Relaxed structures from a DFT study of an O vacancy in amorphous In-Ga-Zn oxide (In:Ga:Zn = 1:4:1)

They can include metastable forms and reference structures, such as a clean host or a free molecule. Learned potentials proposed many of the starting structures, and made any amorphous part.

A periodic cell (Ga48In12O101Zn12, charge +2), relaxed in r2SCAN:
173
Lattice="12.8658 0 0 0 12.8658 0 0 0 12.8658" pbc="T T T"
O 10.213 1.591 0.121
O 8.788 11.672 0.128
Ga 9.652 6.621 0.337
O 12.517 3.569 0.412
O 7.32 1.819 0.461
O 1.647 6.822 0.515
In 6.469 7.058 0.507
Ga 8.713 0.579 0.627
Zn 8 9.895 0.601
O 4.161 0.428 0.669
Ga 7.872 3.793 0.692
Zn 4.538 4.458 0.716
O 11.444 6.954 0.713
Ga 4.14 11.253 0.722
O 9.534 4.728 0.783
O 0.165 9.227 0.798
O 2.239 11.572 1.043
Zn 12.12 5.236 1.234
Ga 5.628 1.485 1.257
Ga 11.499 2.25 1.272
O 6.386 8.972 1.346
In 1.98 0.824 1.382
O 6.629 5.146 1.45
O 12.733 0.95 1.742
O 2.997 4.541 1.939
Ga 1.915 5.985 2.109
O 9.251 9.855 2.092
O 5.243 3.033 2.184
O 9.11 6.847 2.207
O 9.226 0.328 2.437
Ga 12.527 9.537 2.46
O 4.392 10.733 2.539
O 8.069 3.323 2.608
O 11.742 11.248 2.593
Ga 9.878 11.479 2.591
O 6.289 0.461 2.709
O 10.953 3.095 2.811
O 0.284 5.608 2.845
Ga 5.65 9.389 2.937
O 2.395 2.051 2.984
In 9.478 4.883 2.99
Zn 2.498 10.837 3.049
O 2.841 7.255 3.127
Ga 9.593 8.338 3.054
Ga 3.715 3.361 3.249
Ga 6.465 4.285 3.239
Ga 12.739 12.671 3.179
O 1.161 9.561 3.524
O 11.349 8.614 3.593
O 1.65 12.523 3.57
In 7.992 1.484 3.781
O 5.672 7.73 3.805
O 4.797 4.815 3.998
Ga 4.272 6.518 4.045
Ga 5.628 12.259 4.046
O 6.516 10.615 4.081
O 7.582 5.504 4.328
Ga 11.255 2.257 4.427
Ga 2.709 0.953 4.527
O 8.452 8.564 4.526
O 9.564 11.306 4.465
O 11.783 0.45 4.592
O 10.571 5.615 4.564
Ga 2.053 8.257 4.553
O 4.122 2.186 4.732
O 6.792 3.006 4.827
In 12.688 5.51 4.873
O 3.995 12.359 4.949
Ga 7.236 7.212 4.959
Ga 8.081 10.321 4.989
O 9.579 2.004 5.153
O 6.707 0.372 5.344
O 12.423 3.333 5.293
Ga 11.989 8.873 5.302
O 3.288 9.456 5.28
O 0.531 7.653 5.47
O 3.399 6.938 5.627
Ga 10.936 11.926 5.557
Ga 5.614 1.924 5.729
O 12.267 10.631 5.808
O 1.632 4.933 5.885
Zn 7.51 4.33 6.021
O 1.858 1.605 6.136
Ga 3.495 11.09 6.249
Ga 1.032 3.263 6.373
Ga 10.045 5.625 6.351
O 6.2 7.688 6.441
Ga 4.449 8.365 6.497
O 1.729 11.692 6.499
O 8.644 6.819 6.61
O 11.08 8.323 6.787
O 8.096 10.596 6.779
O 11.787 5.645 6.927
Ga 9.635 2.329 7.002
O 9.187 4.125 6.979
Zn 7.882 12.63 6.966
O 10.159 12.568 7.038
Ga 2.551 6.089 7.147
O 4.846 10.132 7.098
O 6.332 5.11 7.319
Zn 9.293 8.734 7.33
Ga 1.885 0.416 7.529
O 5.162 2.325 7.46
Ga 0.502 10.719 7.491
O 8.175 1.527 7.717
Ga 12.315 7.171 7.771
Ga 7.184 6.756 7.851
O 11.168 1.957 7.952
O 3.307 4.563 8
O 3.73 7.523 7.997
O 3.541 12.55 8.063
O 0.814 3.3 8.226
Ga 5.114 4.102 8.183
O 1.206 6.801 8.348
In 6.527 10.339 8.28
O 6.414 12.483 8.341
Ga 11.32 12.829 8.435
O 7.768 8.581 8.513
O 0.423 0.251 8.614
O 1.857 10.013 8.631
O 11.904 10.88 8.556
Ga 5.016 0.893 8.758
Ga 11.983 3.218 8.992
Ga 2.415 3.467 9.206
Ga 2.826 8.515 9.249
O 11.476 7.689 9.337
Ga 7.891 1.441 9.526
O 3.296 1.909 9.521
O 10.984 4.648 9.534
O 7.695 6.253 9.552
Ga 3.236 11.412 9.562
O 6.194 2.077 9.859
O 4.114 9.83 9.87
O 5.106 4.626 9.979
O 9.117 2.679 10.122
O 10.802 0.05 10.207
In 8.822 4.695 10.257
Zn 1.493 6.154 10.342
In 11.803 9.686 10.299
Ga 11.36 6.215 10.43
O 6.763 10.306 10.377
O 4.784 12.68 10.413
O 12.397 2.31 10.644
O 3.045 7.262 10.625
In 8.213 8.188 10.576
Zn 4.859 6.378 10.727
O 9.754 9.732 10.693
O 8.002 0.07 10.77
In 0.282 0.185 10.766
O 1.835 4.208 10.779
O 2.239 12.101 10.947
Ga 6.438 12.026 11.002
Zn 10.466 1.772 11.1
Ga 5.901 3.397 11.102
Zn 9.516 11.601 11.114
O 0.635 8.726 11.177
O 9.744 6.343 11.288
O 6.006 7.911 11.293
Ga 5.192 9.582 11.403
In 3.559 1.171 11.51
O 12.816 6.058 11.466
O 12.503 11.31 11.608
Ga 0.7 3.227 11.834
O 7.372 4.242 11.804
O 1.595 1.593 12.266
In 1.384 10.404 12.334
O 4.728 2.8 12.38
O 5.679 11.132 12.516
Zn 3.205 7.631 12.635
O 3.569 9.575 12.601
Ga 0.105 7.61 12.664
O 8.331 7.944 12.715
O 4.601 6.234 12.789

A periodic cell (Ga48In12O101Zn12, charge +2), relaxed in HSE06:
173
Lattice="12.8658 0 0 0 12.8658 0 0 0 12.8658" pbc="T T T"
O 10.225 1.57 0.127
O 8.786 11.677 0.132
O 12.504 3.564 0.384
Ga 9.659 6.617 0.351
O 7.332 1.823 0.485
O 1.645 6.852 0.547
In 6.468 7.067 0.498
Ga 8.719 0.577 0.64
Zn 8.017 9.886 0.609
O 4.185 0.432 0.661
Ga 7.86 3.801 0.7
Zn 4.538 4.47 0.715
O 11.45 6.949 0.72
Ga 4.146 11.253 0.699
O 9.518 4.732 0.804
O 0.151 9.249 0.811
O 2.247 11.589 1.019
Zn 12.147 5.235 1.223
Ga 5.639 1.484 1.27
Ga 11.506 2.249 1.267
In 1.988 0.825 1.366
O 6.628 5.161 1.447
O 6.405 8.96 1.358
O 12.75 0.96 1.737
O 2.999 4.537 1.937
Ga 1.923 5.98 2.118
O 9.26 9.86 2.102
O 5.255 3.037 2.182
O 9.132 6.857 2.219
O 9.204 0.321 2.451
Ga 12.519 9.552 2.474
O 4.382 10.706 2.503
O 8.064 3.342 2.621
O 11.739 11.262 2.596
Ga 9.877 11.483 2.607
O 6.292 0.478 2.73
O 10.945 3.077 2.805
O 0.298 5.58 2.848
Ga 5.648 9.395 2.932
O 2.434 2.029 2.958
In 9.474 4.891 2.983
Zn 2.492 10.841 3.006
O 2.843 7.24 3.142
Ga 9.594 8.349 3.07
Ga 3.727 3.356 3.236
Ga 6.465 4.301 3.238
Ga 12.744 12.683 3.168
O 1.167 9.565 3.512
O 11.345 8.64 3.614
O 1.649 12.523 3.558
In 7.987 1.506 3.783
O 5.66 7.746 3.82
O 4.795 4.82 3.98
Ga 4.274 6.519 4.061
O 6.515 10.629 4.07
Ga 5.646 12.277 4.066
O 7.571 5.521 4.33
Ga 11.244 2.25 4.42
Ga 2.718 0.945 4.505
Ga 2.047 8.257 4.535
O 8.44 8.573 4.53
O 9.57 11.292 4.472
O 11.78 0.446 4.578
O 10.575 5.588 4.551
O 4.115 2.189 4.734
O 6.787 3.017 4.828
In 12.687 5.495 4.869
O 3.996 12.344 4.93
Ga 7.223 7.224 4.96
Ga 8.075 10.329 4.989
O 9.576 1.984 5.153
O 12.417 3.32 5.284
Ga 12.005 8.871 5.32
O 3.3 9.421 5.268
O 6.696 0.397 5.355
O 0.533 7.64 5.434
Ga 10.948 11.921 5.549
O 3.407 6.91 5.642
Ga 5.605 1.948 5.731
O 12.271 10.627 5.831
O 1.614 4.916 5.893
Zn 7.499 4.345 6.021
O 1.845 1.585 6.103
Ga 3.496 11.055 6.207
Ga 10.04 5.607 6.329
Ga 1.022 3.243 6.36
O 6.199 7.679 6.452
Ga 4.444 8.345 6.501
O 1.748 11.649 6.498
O 8.656 6.814 6.605
O 11.1 8.324 6.804
O 8.064 10.616 6.771
O 9.187 4.108 6.949
O 11.772 5.643 6.907
Ga 9.635 2.318 7
Zn 7.846 12.639 6.981
O 10.168 12.558 7.024
Ga 2.528 6.085 7.146
O 4.833 10.121 7.092
O 6.344 5.118 7.34
Zn 9.304 8.713 7.34
Ga 1.875 0.39 7.481
O 5.169 2.348 7.463
Ga 0.497 10.733 7.528
O 8.197 1.512 7.747
Ga 12.289 7.144 7.79
Ga 7.209 6.753 7.854
O 11.16 1.948 7.96
O 3.304 4.578 8.012
O 3.687 7.543 7.994
O 3.517 12.591 8.083
O 0.824 3.243 8.213
Ga 5.11 4.12 8.187
O 1.175 6.764 8.339
In 6.514 10.34 8.263
O 6.38 12.48 8.351
Ga 11.298 12.806 8.43
O 7.766 8.584 8.508
O 0.413 0.185 8.562
O 11.883 10.854 8.572
O 1.842 10.028 8.665
Ga 5.005 0.917 8.767
Ga 11.998 3.19 8.996
Ga 2.412 3.468 9.198
Ga 2.841 8.553 9.258
O 11.471 7.664 9.359
Ga 7.901 1.457 9.549
O 7.765 6.264 9.545
O 3.344 1.956 9.554
O 11.025 4.624 9.559
Ga 3.232 11.447 9.569
O 6.204 2.085 9.863
O 4.112 9.863 9.865
O 5.131 4.652 9.976
O 9.125 2.688 10.149
O 10.796 0.039 10.198
In 8.839 4.695 10.291
Zn 1.486 6.168 10.331
In 11.788 9.672 10.309
O 6.751 10.311 10.344
O 4.769 12.698 10.422
Ga 11.376 6.194 10.457
O 12.428 2.258 10.637
O 3.034 7.287 10.623
In 8.207 8.191 10.569
In 0.276 0.154 10.718
Zn 4.839 6.392 10.738
O 9.746 9.718 10.7
O 7.99 0.065 10.764
O 1.796 4.209 10.752
O 2.219 12.122 10.943
Ga 6.424 12.026 10.965
Zn 10.477 1.754 11.105
Ga 5.903 3.409 11.093
Zn 9.505 11.594 11.121
O 0.611 8.745 11.201
O 9.77 6.304 11.319
O 6.008 7.924 11.287
Ga 5.19 9.591 11.388
In 3.578 1.201 11.521
O 12.833 6.083 11.486
O 12.497 11.313 11.596
Ga 0.711 3.204 11.829
O 7.376 4.234 11.807
O 1.64 1.618 12.284
In 1.361 10.418 12.338
O 4.739 2.824 12.375
O 5.677 11.127 12.487
Zn 3.196 7.647 12.637
O 3.56 9.59 12.581
Ga 0.104 7.626 12.684
O 8.329 7.922 12.702
O 4.604 6.257 12.793

A periodic cell (Ga48In12O101Zn12, charge +2), relaxed in r2SCAN:
173
Lattice="12.8658 0 0 0 12.8658 0 0 0 12.8658" pbc="T T T"
O 10.267 1.52 0.161
O 12.567 3.558 0.44
Ga 9.708 6.66 0.365
O 7.351 1.846 0.471
Ga 8.713 0.575 0.645
O 1.691 6.816 0.55
In 6.512 7.077 0.558
Zn 7.998 9.93 0.646
O 4.176 0.453 0.727
Ga 7.918 3.831 0.735
Zn 4.533 4.446 0.723
O 9.585 4.765 0.813
O 11.501 6.949 0.758
O 0.199 9.23 0.845
Ga 4.132 11.265 0.809
O 2.255 11.599 1.139
Ga 5.656 1.504 1.277
Ga 11.557 2.231 1.294
Zn 12.15 5.216 1.286
In 2.066 0.874 1.425
O 6.438 8.98 1.421
O 6.712 5.181 1.511
O 12.817 0.963 1.787
O 3.016 4.533 1.972
O 9.358 9.94 2.049
O 5.275 3.068 2.181
Ga 1.957 5.995 2.154
O 9.174 6.897 2.233
O 9.244 0.269 2.423
Ga 12.612 9.556 2.514
O 8.125 3.336 2.636
O 4.442 10.753 2.62
O 6.341 0.491 2.725
O 11.849 11.279 2.658
Ga 10 11.495 2.724
O 11.009 3.117 2.81
O 0.324 5.628 2.885
In 9.515 4.929 3.025
Ga 9.656 8.405 3.048
Ga 5.702 9.407 3.006
O 2.417 2.066 3.077
O 2.88 7.259 3.185
Zn 2.574 10.866 3.192
Ga 12.85 12.703 3.241
Ga 3.758 3.365 3.288
Ga 6.51 4.3 3.277
O 11.395 8.691 3.648
O 1.23 9.567 3.587
O 1.729 12.536 3.714
In 8.052 1.504 3.799
O 5.719 7.751 3.87
O 4.84 4.828 4.025
Ga 4.324 6.533 4.091
O 6.597 10.641 4.117
Ga 5.707 12.285 4.075
Ga 11.337 2.308 4.431
O 7.643 5.517 4.365
O 8.494 8.591 4.505
O 11.833 0.493 4.607
O 10.633 5.637 4.59
Ga 2.123 8.274 4.634
O 9.652 11.312 4.552
Ga 2.77 0.979 4.657
O 4.217 2.184 4.745
O 6.845 3.022 4.862
In 12.753 5.552 4.917
Ga 7.31 7.227 4.998
Ga 8.143 10.326 5.048
O 4.11 12.395 5.031
O 9.658 2.037 5.144
O 6.836 0.383 5.344
O 12.504 3.366 5.315
Ga 12.068 8.963 5.355
O 3.337 9.503 5.359
O 0.58 7.707 5.546
Ga 11.039 11.975 5.614
O 3.46 6.978 5.674
Ga 5.694 1.902 5.767
O 12.409 10.727 5.84
O 1.704 4.979 5.926
Zn 7.573 4.334 6.064
O 1.994 1.681 6.29
Ga 3.606 11.14 6.338
Ga 1.1 3.305 6.417
Ga 10.117 5.69 6.379
O 6.26 7.651 6.484
Ga 4.529 8.383 6.553
O 8.7 6.86 6.656
O 1.917 11.863 6.675
O 11.136 8.4 6.814
O 8.223 10.548 6.836
Ga 9.729 2.383 6.985
O 9.281 4.171 6.978
O 11.861 5.724 6.95
Zn 8.078 12.642 6.971
O 4.954 10.128 7.149
O 10.234 12.612 7.084
Ga 2.665 6.079 7.2
O 6.411 5.046 7.411
Zn 9.345 8.79 7.377
O 5.147 2.206 7.494
Ga 0.611 10.92 7.544
O 8.241 1.608 7.67
Ga 2.178 0.657 7.846
Ga 12.425 7.255 7.766
Ga 7.23 6.744 7.901
O 11.237 1.997 7.977
O 3.398 4.516 8.022
O 3.85 7.498 8.053
O 6.593 12.439 8.233
O 3.763 12.485 8.22
O 0.796 3.467 8.254
Ga 5.222 3.992 8.288
O 1.325 6.883 8.394
In 6.615 10.356 8.377
Ga 11.426 0.032 8.473
O 7.816 8.592 8.582
O 11.975 10.934 8.572
O 0.537 0.244 8.662
O 1.905 10.01 8.682
Ga 5.29 0.758 8.783
Ga 11.99 3.29 9.033
Ga 2.401 3.515 9.22
O 11.58 7.756 9.342
Ga 2.844 8.44 9.266
O 2.951 1.78 9.397
Ga 8.007 1.589 9.483
O 11.002 4.74 9.528
Ga 3.171 11.261 9.523
O 7.689 6.277 9.623
O 6.322 2.329 9.704
O 4.171 9.783 9.901
O 9.245 2.759 10.15
O 5.083 4.638 10.056
O 10.927 0.085 10.248
In 8.878 4.761 10.308
In 11.895 9.733 10.316
Zn 1.552 6.151 10.43
Ga 11.415 6.29 10.43
O 6.845 10.363 10.492
O 5.169 0.066 10.568
O 8.14 0.15 10.596
In 8.243 8.242 10.636
O 12.445 2.367 10.663
O 3.095 7.252 10.682
O 9.835 9.786 10.717
In 0.402 0.227 10.804
O 1.927 4.221 10.845
Zn 4.927 6.405 10.765
Zn 9.537 11.651 10.941
O 2.411 12.104 10.97
Zn 10.53 1.781 11.148
Ga 5.957 3.43 11.144
O 0.682 8.729 11.229
O 9.802 6.431 11.306
Ga 6.713 12.057 11.318
O 6.032 7.95 11.367
Ga 5.218 9.63 11.447
In 3.617 1.112 11.474
O 12.845 6.06 11.492
O 12.642 11.338 11.623
O 7.428 4.272 11.848
Ga 0.759 3.238 11.861
O 1.656 1.586 12.27
O 4.753 2.781 12.363
In 1.454 10.39 12.414
O 5.622 11.125 12.588
Ga 0.149 7.609 12.707
Zn 3.26 7.628 12.685
O 3.558 9.574 12.668
O 4.654 6.23 12.844
O 8.375 7.985 12.762
O 8.331 11.765 12.768

A periodic cell (Ga48In12O101Zn12, charge +2), relaxed in HSE06:
173
Lattice="12.8658 0 0 0 12.8658 0 0 0 12.8658" pbc="T T T"
O 10.28 1.575 0.181
O 8.804 11.685 0.16
O 12.567 3.578 0.416
Ga 9.716 6.639 0.388
O 7.36 1.821 0.519
In 6.509 7.074 0.539
O 1.7 6.867 0.577
O 4.227 0.461 0.688
Ga 8.764 0.584 0.676
Ga 7.899 3.819 0.732
Zn 4.49 4.435 0.681
O 11.511 6.954 0.738
Zn 8.098 9.88 0.67
O 9.557 4.752 0.814
Ga 4.183 11.276 0.762
O 0.198 9.264 0.852
O 2.297 11.619 1.086
Ga 5.69 1.459 1.338
Ga 11.573 2.26 1.305
Zn 12.211 5.247 1.264
In 2.069 0.866 1.406
O 6.457 8.974 1.396
O 6.718 5.196 1.494
O 12.83 0.988 1.784
O 3.013 4.545 1.964
O 5.278 3.066 2.139
Ga 1.975 6.017 2.164
O 9.351 9.88 2.153
O 9.232 6.878 2.261
O 9.256 0.327 2.486
Ga 12.605 9.584 2.525
O 8.111 3.352 2.647
O 4.451 10.732 2.562
O 11.825 11.298 2.644
Ga 9.962 11.505 2.664
O 6.349 0.496 2.798
O 10.997 3.109 2.826
O 0.344 5.633 2.886
O 2.471 2.047 3.033
In 9.525 4.907 3.007
Ga 5.719 9.416 2.976
Ga 9.699 8.363 3.122
Zn 2.583 10.889 3.13
O 2.9 7.269 3.191
Ga 12.829 12.718 3.225
Ga 3.776 3.366 3.256
Ga 6.516 4.33 3.254
O 1.249 9.593 3.562
O 11.435 8.693 3.685
O 1.719 12.552 3.663
In 8.058 1.522 3.824
O 5.72 7.773 3.872
O 4.844 4.836 3.985
Ga 4.335 6.542 4.098
O 6.601 10.643 4.112
Ga 5.726 12.286 4.14
Ga 11.309 2.299 4.448
O 7.622 5.538 4.362
O 9.651 11.323 4.526
O 11.835 0.497 4.608
Ga 2.769 0.976 4.623
O 10.621 5.608 4.581
Ga 2.127 8.298 4.608
O 8.51 8.577 4.551
O 4.203 2.2 4.747
O 6.843 3.031 4.853
In 12.736 5.563 4.905
Ga 7.29 7.242 5.008
Ga 8.164 10.33 5.018
O 4.088 12.378 5.002
O 9.642 2.021 5.187
O 12.484 3.372 5.294
O 6.805 0.402 5.412
Ga 12.113 8.977 5.39
O 3.336 9.494 5.375
O 0.604 7.699 5.506
Ga 11.038 11.966 5.592
O 3.481 6.96 5.678
Ga 5.68 1.942 5.757
O 1.673 4.983 5.907
O 12.403 10.736 5.878
Zn 7.562 4.361 6.042
O 1.979 1.688 6.246
Ga 3.582 11.143 6.338
Ga 1.078 3.308 6.379
Ga 10.097 5.649 6.36
O 6.262 7.69 6.503
Ga 4.515 8.393 6.546
O 8.706 6.841 6.645
O 1.896 11.865 6.646
O 11.161 8.395 6.83
O 8.197 10.546 6.812
O 11.827 5.71 6.934
Ga 9.691 2.358 7.03
O 9.25 4.145 6.981
Zn 8.063 12.624 7.013
O 4.949 10.145 7.144
O 10.221 12.574 7.07
Ga 2.588 6.123 7.177
Zn 9.355 8.774 7.35
O 6.388 5.106 7.361
O 5.198 2.293 7.5
Ga 0.625 10.981 7.627
Ga 2.144 0.653 7.789
O 8.264 1.547 7.787
Ga 12.36 7.218 7.8
Ga 7.262 6.752 7.896
O 11.205 1.959 8.002
O 3.342 4.569 8.021
O 3.755 7.567 8.031
O 3.767 12.535 8.117
O 0.767 3.423 8.213
Ga 5.152 4.102 8.199
In 6.627 10.309 8.329
O 1.244 6.821 8.374
O 6.622 12.425 8.373
Ga 11.355 12.836 8.491
O 0.51 0.168 8.613
O 7.848 8.574 8.582
O 11.951 10.897 8.602
Ga 5.272 0.793 8.724
O 1.964 10.115 8.734
Ga 11.986 3.247 9.028
Ga 2.354 3.513 9.183
Ga 2.914 8.571 9.301
O 2.906 1.783 9.358
O 11.546 7.717 9.381
Ga 8.005 1.493 9.597
O 11.02 4.686 9.581
O 7.761 6.254 9.598
Ga 3.303 11.4 9.573
O 6.282 2.127 9.827
O 4.22 9.852 9.919
O 5.155 4.649 9.981
O 9.212 2.721 10.209
O 10.847 0.058 10.253
In 8.883 4.723 10.34
In 11.869 9.714 10.334
Zn 1.538 6.201 10.358
O 6.839 10.334 10.431
O 4.927 12.789 10.439
Ga 11.418 6.249 10.469
In 8.294 8.189 10.628
O 12.472 2.312 10.652
O 3.097 7.3 10.659
O 8.066 0.119 10.834
In 0.394 0.209 10.759
O 1.878 4.235 10.791
Zn 4.904 6.395 10.763
O 9.832 9.738 10.759
O 2.366 12.155 10.967
Ga 5.941 3.413 11.095
Ga 6.526 12.046 11.076
Zn 10.552 1.766 11.168
O 0.679 8.768 11.242
Zn 9.566 11.61 11.165
O 9.806 6.374 11.333
O 6.063 7.928 11.35
In 3.585 1.169 11.461
O 0.011 6.101 11.496
Ga 5.268 9.605 11.456
O 12.621 11.357 11.611
Ga 0.763 3.235 11.848
O 7.401 4.226 11.838
O 1.669 1.616 12.288
O 4.668 2.84 12.267
In 1.433 10.427 12.407
O 5.708 11.157 12.546
O 3.61 9.603 12.639
Ga 0.159 7.642 12.714
Zn 3.257 7.651 12.667
O 4.652 6.235 12.818
O 8.383 7.941 12.76

A periodic cell (Ga48In12O101Zn12), relaxed in r2SCAN:
173
Lattice="12.8658 0 0 0 12.8658 0 0 0 12.8658" pbc="T T T"
O 10.299 1.57 0.138
O 4.668 6.387 0.056
O 12.495 3.576 0.37
Ga 9.728 6.687 0.376
O 7.41 1.846 0.476
Ga 8.786 0.59 0.63
In 6.59 7.116 0.59
Zn 8.039 9.992 0.616
Ga 7.988 3.825 0.747
O 1.684 7.114 0.67
Ga 4.149 11.297 0.686
O 4.196 0.486 0.757
Zn 4.679 4.555 0.782
O 11.502 6.997 0.806
O 9.641 4.794 0.885
O 12.783 9.397 0.97
O 2.233 11.605 1.038
Zn 12.115 5.234 1.218
Ga 5.701 1.542 1.273
Ga 11.557 2.26 1.313
O 6.508 9.024 1.406
In 2.061 0.879 1.458
O 6.688 5.153 1.457
O 12.801 0.985 1.826
O 3.083 4.572 1.906
Ga 1.959 5.994 2.099
O 9.279 9.977 2.115
O 9.094 6.945 2.221
O 5.317 3.057 2.259
O 9.264 0.347 2.434
O 4.413 10.764 2.515
O 8.138 3.347 2.641
O 6.367 0.507 2.724
Ga 12.479 9.587 2.718
O 11.773 11.347 2.692
O 0.383 5.37 2.763
Ga 9.927 11.538 2.755
O 10.986 3.076 2.851
Ga 5.651 9.422 2.948
Zn 2.526 10.876 2.967
O 2.414 2.125 3.076
In 9.499 4.973 3.062
Ga 9.569 8.432 3.097
O 2.892 7.227 3.157
Ga 3.76 3.402 3.278
Ga 6.514 4.278 3.299
Ga 12.804 12.735 3.297
O 1.236 9.641 3.529
O 1.725 12.566 3.609
In 8.067 1.522 3.827
O 5.676 7.743 3.784
O 11.237 8.762 3.765
O 4.832 4.83 4.037
Ga 4.296 6.531 4.115
O 6.482 10.658 4.106
Ga 5.68 12.331 4.062
O 7.614 5.53 4.281
Ga 11.298 2.256 4.467
Ga 2.014 8.24 4.507
O 8.356 8.633 4.514
Ga 2.801 0.977 4.573
O 10.65 5.651 4.581
O 9.478 11.442 4.569
O 11.802 0.446 4.703
O 4.241 2.166 4.729
In 12.782 5.395 4.818
O 6.902 3.074 4.909
O 0.418 7.446 4.868
Ga 7.226 7.211 4.977
Ga 8.027 10.38 5.03
O 4.046 12.353 4.97
O 9.637 2.049 5.211
O 6.806 0.398 5.345
O 12.516 3.272 5.327
O 3.314 9.368 5.251
Ga 12.004 8.689 5.562
O 3.41 6.881 5.711
Ga 10.949 11.879 5.655
Ga 5.725 1.956 5.764
O 12.179 10.557 5.818
O 1.787 4.804 5.879
Zn 7.7 4.439 6.085
O 1.912 1.496 6.175
Ga 3.518 11.011 6.158
Ga 1.133 3.186 6.401
Ga 10.205 6.004 6.382
O 6.111 7.57 6.425
O 8.447 6.728 6.539
Ga 4.432 8.336 6.529
O 10.623 8.021 6.575
O 1.778 11.527 6.602
O 8.043 10.579 6.83
O 11.985 5.705 6.879
Ga 9.749 2.505 7.04
O 9.423 4.311 6.991
Zn 7.997 12.67 7.03
O 0.456 8.6 7.098
O 4.84 10.12 7.081
Ga 2.749 5.896 7.195
Zn 9.018 8.774 7.202
O 10.197 12.489 7.177
O 5.205 2.221 7.468
O 6.443 4.986 7.466
Ga 0.597 10.368 7.484
Ga 1.888 0.284 7.559
O 8.262 1.643 7.665
Ga 7.115 6.706 7.894
Ga 12.762 7.02 7.857
O 11.242 1.949 7.989
O 3.552 4.439 8.037
O 3.831 7.531 8.096
O 3.563 12.57 8.183
O 0.951 3.221 8.255
O 6.45 12.514 8.271
Ga 5.345 3.912 8.43
In 6.424 10.41 8.407
O 1.451 6.284 8.518
O 7.557 8.572 8.519
Ga 11.457 12.809 8.487
O 12.104 10.91 8.617
O 0.494 0.335 8.721
Ga 5.038 0.859 8.766
O 2.008 10.051 8.93
Ga 12.137 3.15 9.04
Ga 2.526 3.494 9.239
O 11.659 7.505 9.268
Ga 3.123 8.62 9.357
Ga 7.966 1.643 9.465
O 7.902 6.29 9.543
O 3.532 2.039 9.62
O 11.214 4.606 9.634
Ga 3.193 11.376 9.61
O 6.379 2.564 9.683
O 4.436 9.985 9.861
In 11.726 9.448 9.999
O 9.305 2.727 10.109
O 5.145 4.789 10.152
In 9.006 4.735 10.268
O 10.971 12.809 10.296
O 5.161 0.148 10.538
Zn 1.71 6.14 10.482
Ga 11.563 6.16 10.523
O 9.768 9.729 10.532
O 6.984 10.445 10.495
O 8.144 0.241 10.641
In 8.212 8.211 10.552
O 12.518 2.255 10.696
O 1.906 4.201 10.831
O 3.107 7.443 10.782
In 0.424 0.163 10.883
Zn 4.896 6.509 10.874
Zn 9.487 11.603 10.949
O 2.502 12.33 10.975
Zn 10.564 1.706 11.108
Ga 6.031 3.563 11.202
Ga 6.663 12.167 11.18
O 9.936 6.334 11.35
O 6.13 7.989 11.327
O 0.347 9.085 11.384
Ga 5.403 9.708 11.501
In 3.693 1.247 11.567
O 0.138 6.246 11.582
Ga 0.786 3.211 11.887
O 7.576 4.306 11.854
O 1.769 1.712 12.399
O 4.922 2.858 12.476
O 3.882 9.634 12.64
In 0.64 10.892 12.585
O 5.816 11.295 12.62
O 8.434 8 12.698
Ga 0.103 7.792 12.789
Zn 3.277 7.838 12.802
O 8.689 11.741 12.804
